Relaxed structures: I4/mmm In(101) on P4/mbm Ta3B2(110)

6 cells of In(101) on 2 of Ta3B2(110), with [11-1] along [001]; the film is strained by +1.4% and −1.3% in the plane and +0.1% along its normal. The learned potential PET-MAD placed the film on the substrate, for up to three pairs of terminations. DFT then relaxed up to 6 Å on each side of the interface, with the rest of the substrate held and the rest of the film rigid, and the same atoms of each slab alone.

The interface (B24In30Ta36), relaxed in r2SCAN+rVV10:
90
Lattice="3.2802 0 0 0 17.4489 0 0 0 38.4" pbc="T T F"
B 0.002 2.179 6.738
B 0.002 10.904 6.738
Ta 1.641 0.662 7.365
Ta 1.638 3.697 7.365
Ta 1.641 9.387 7.365
Ta 1.638 12.421 7.365
B 3.28 5.609 7.559
B 3.28 7.479 7.562
B 3.28 14.334 7.559
B 3.28 16.204 7.562
B 3.279 2.179 8.461
B 3.279 10.904 8.461
Ta 1.64 6.543 8.897
Ta 1.64 15.267 8.897
Ta 0.001 0.013 9.582
Ta 0 4.348 9.583
Ta 0.001 8.738 9.582
Ta 0 13.073 9.583
Ta 1.64 2.181 10.234
Ta 1.64 10.906 10.234
B 3.28 6.544 10.831
B 3.28 15.268 10.831
B 0 1.234 11.772
B 0 3.129 11.772
Ta 1.64 4.996 11.772
Ta 1.64 8.091 11.772
B 0 9.958 11.772
B 0 11.853 11.772
Ta 1.64 13.72 11.772
Ta 1.64 16.815 11.772
B 0 6.543 12.719
B 0 15.268 12.719
Ta 1.64 2.181 13.319
Ta 1.64 10.906 13.319
Ta 3.279 0.003 13.96
Ta 3.278 4.357 13.963
Ta 3.28 8.728 13.96
Ta 0 13.082 13.963
Ta 1.638 6.541 14.552
Ta 1.64 15.266 14.552
B 3.277 2.188 15.216
B 0.001 10.912 15.216
B 3.276 5.56 16.128
B 3.277 7.522 16.121
B 0.001 14.285 16.128
B 0 16.246 16.121
Ta 1.637 0.635 16.15
Ta 1.635 3.73 16.167
Ta 1.64 9.36 16.15
Ta 1.641 12.455 16.167
B 3.274 2.183 17.114
B 0.002 10.908 17.114
Ta 1.634 6.54 17.49
Ta 1.642 15.264 17.491
Ta 3.279 8.636 18.424
Ta 3.275 17.361 18.425
Ta 3.268 4.451 18.475
Ta 0.007 13.175 18.474
Ta 1.629 2.174 18.803
Ta 1.644 10.898 18.803
In 1.663 6.928 20.372
In 1.599 15.65 20.372
In 3.278 1.187 21.116
In 1.599 4.009 21.079
In 0.003 9.91 21.116
In 1.668 12.731 21.078
In 1.728 6.81 23.391
In 1.458 15.543 23.387
In 0.034 4.004 23.742
In 3.195 12.743 23.738
In 2.831 0.885 23.927
In 0.348 9.606 23.938
In 2.39 2.794 26.461
In 0.75 5.702 26.461
In 2.39 8.61 26.461
In 0.75 11.518 26.461
In 2.39 14.427 26.461
In 0.75 17.335 26.461
In 0.772 1.827 29.092
In 2.412 4.735 29.092
In 0.772 7.643 29.092
In 2.412 10.551 29.092
In 0.772 13.459 29.092
In 2.412 16.367 29.092
In 2.432 0.864 31.798
In 0.792 3.772 31.798
In 2.432 6.68 31.798
In 0.792 9.588 31.798
In 2.432 12.497 31.798
In 0.792 15.405 31.798

The strained slab of I4/mmm In(101) alone (In30), relaxed in r2SCAN+rVV10:
30
Lattice="3.2802 0 0 0 17.4489 0 0 0 24" pbc="T T F"
In 0.751 1.908 6.685
In 2.386 4.816 6.688
In 0.723 7.723 6.679
In 2.337 10.633 6.684
In 0.733 13.541 6.687
In 2.364 16.45 6.673
In 2.388 0.896 9.374
In 0.747 3.807 9.38
In 2.353 6.718 9.376
In 0.704 9.62 9.375
In 2.38 12.529 9.378
In 0.724 15.441 9.373
In 2.381 2.823 11.99
In 0.741 5.731 11.99
In 2.381 8.639 11.99
In 0.741 11.548 11.99
In 2.381 14.456 11.99
In 0.741 17.364 11.99
In 0.763 1.856 14.621
In 2.404 4.764 14.621
In 0.763 7.672 14.621
In 2.404 10.58 14.621
In 0.763 13.488 14.621
In 2.404 16.396 14.621
In 2.423 0.893 17.327
In 0.783 3.801 17.327
In 2.423 6.71 17.327
In 0.783 9.618 17.327
In 2.423 12.526 17.327
In 0.783 15.434 17.327

The interface (B24In30Ta36), relaxed in r2SCAN+rVV10:
90
Lattice="3.2802 0 0 0 17.4489 0 0 0 38.4" pbc="T T F"
Ta 3.278 4.315 6.681
Ta 3.278 13.039 6.681
Ta 1.636 6.47 7.358
Ta 1.636 15.194 7.358
B 0.001 2.276 8.002
B 0.001 11.001 8.002
Ta 1.642 0.719 8.677
Ta 1.642 9.444 8.677
Ta 1.641 3.757 8.801
B 3.278 5.585 8.759
B 3.279 7.486 8.77
Ta 1.641 12.482 8.801
B 3.278 14.309 8.759
B 3.279 16.211 8.77
B 3.279 2.16 9.767
B 3.279 10.885 9.767
Ta 1.639 6.538 10.303
Ta 1.639 15.263 10.303
Ta 0.001 0.003 10.886
Ta 0.001 8.727 10.886
Ta 0 4.367 10.956
Ta 0 13.092 10.956
Ta 1.639 2.171 11.578
Ta 1.639 10.896 11.578
B 0 6.543 12.164
B 0 15.268 12.164
B 0 1.234 13.111
B 0 3.129 13.111
Ta 1.64 4.996 13.111
Ta 1.64 8.091 13.111
B 0 9.958 13.111
B 0 11.853 13.111
Ta 1.64 13.72 13.111
Ta 1.64 16.815 13.111
B 0 6.55 14.044
B 0 15.274 14.042
Ta 1.64 2.179 14.659
Ta 1.641 10.903 14.659
Ta 0.001 0.01 15.321
Ta 0 4.362 15.291
Ta 0 8.735 15.322
Ta 0.001 13.086 15.289
Ta 1.64 6.54 15.889
Ta 1.642 15.265 15.884
B 0.001 2.182 16.502
B 0.001 10.906 16.502
B 3.28 7.473 17.401
B 0.003 16.195 17.396
Ta 1.642 0.68 17.518
Ta 1.64 3.757 17.488
B 3.279 5.602 17.465
Ta 1.64 9.406 17.52
Ta 1.642 12.483 17.484
B 0.003 14.326 17.46
B 0.001 2.245 18.301
B 0.002 10.973 18.299
Ta 1.639 6.579 18.848
Ta 1.644 15.302 18.839
Ta 3.276 4.545 19.713
Ta 0.008 13.277 19.714
In 1.641 2.297 20.317
In 0.003 8.524 20.28
In 1.643 11.028 20.309
In 0.001 17.239 20.273
In 1.616 5.838 21.821
In 1.673 14.529 21.835
In 0.062 1.29 22.906
In 3.219 10.098 22.908
In 3.187 4.056 23.67
In 0.151 12.821 23.824
In 1.504 7.757 23.952
In 1.777 16.4 24.003
In 2.195 0.635 26.519
In 0.555 3.543 26.519
In 2.195 6.451 26.519
In 0.555 9.36 26.519
In 2.195 12.268 26.519
In 0.555 15.176 26.519
In 2.217 2.576 29.149
In 0.577 5.484 29.149
In 2.217 8.392 29.149
In 0.577 11.3 29.149
In 2.217 14.208 29.149
In 0.577 17.117 29.149
In 0.597 1.613 31.855
In 2.237 4.521 31.855
In 0.597 7.43 31.855
In 2.237 10.338 31.855
In 0.597 13.246 31.855
In 2.237 16.154 31.855

The interface (B24In30Ta36), relaxed in r2SCAN+rVV10:
90
Lattice="3.2802 0 0 0 17.4489 0 0 0 38.4" pbc="T T F"
Ta 1.639 2.186 6.956
Ta 1.639 10.91 6.956
Ta 3.279 0 7.324
Ta 3.279 4.37 7.325
Ta 3.279 8.724 7.324
Ta 3.279 13.094 7.325
Ta 1.639 6.544 8.152
Ta 1.639 15.268 8.152
B 3.279 2.182 8.657
B 3.279 10.906 8.657
Ta 1.64 0.629 9.592
Ta 1.64 3.734 9.595
B 3.279 5.582 9.581
B 3.279 7.502 9.581
Ta 1.64 9.353 9.592
Ta 1.64 12.458 9.595
B 3.279 14.307 9.581
B 3.279 16.226 9.581
B 3.279 2.181 10.545
B 3.279 10.905 10.545
Ta 1.639 6.543 11.164
Ta 1.639 15.268 11.164
Ta 0.001 -0.001 11.771
Ta 0 4.364 11.773
Ta 0.001 8.723 11.771
Ta 0 13.088 11.773
Ta 1.64 2.181 12.408
Ta 1.64 10.906 12.408
B 0 6.543 13.008
B 0 15.268 13.008
B 3.28 1.233 13.952
B 3.28 3.129 13.953
Ta 1.64 5.002 13.957
Ta 1.641 8.084 13.956
B 0.001 9.958 13.952
B 0.001 11.853 13.952
Ta 1.641 13.727 13.957
Ta 1.64 16.808 13.956
B 0 6.543 14.895
B 0 15.268 14.895
Ta 1.639 2.181 15.521
Ta 1.642 10.905 15.521
Ta 3.279 0.01 16.135
Ta 3.279 4.351 16.137
Ta 0.002 8.735 16.135
Ta 0.003 13.075 16.137
Ta 1.64 6.542 16.776
Ta 1.641 15.267 16.776
B 3.278 2.18 17.319
B 0.003 10.905 17.319
B 3.279 5.618 18.195
B 0.002 7.466 18.194
B 0.002 14.342 18.195
B 0 16.191 18.194
Ta 1.637 0.66 18.332
Ta 1.637 3.699 18.337
Ta 1.644 9.384 18.331
Ta 1.645 12.423 18.336
B 3.272 2.179 19.07
B 0.01 10.904 19.07
In 1.642 6.544 19.944
In 1.64 15.269 19.945
In 0.03 0.506 20.907
In 0.002 3.859 20.917
In 3.251 9.231 20.907
In 0 12.584 20.914
In 0.857 2.264 23.481
In 2.529 5.29 23.454
In 0.849 8.049 23.494
In 2.439 10.994 23.483
In 0.788 14.004 23.45
In 2.466 16.762 23.498
In 2.474 1.405 26.161
In 0.834 4.313 26.161
In 2.474 7.221 26.161
In 0.834 10.129 26.161
In 2.474 13.037 26.161
In 0.834 15.945 26.161
In 0.857 0.437 28.792
In 2.497 3.345 28.792
In 0.857 6.254 28.792
In 2.497 9.162 28.792
In 0.857 12.07 28.792
In 2.497 14.978 28.792
In 0.876 2.383 31.498
In 2.516 5.291 31.498
In 0.876 8.199 31.498
In 2.516 11.107 31.498
In 0.876 14.015 31.498
In 2.516 16.924 31.498
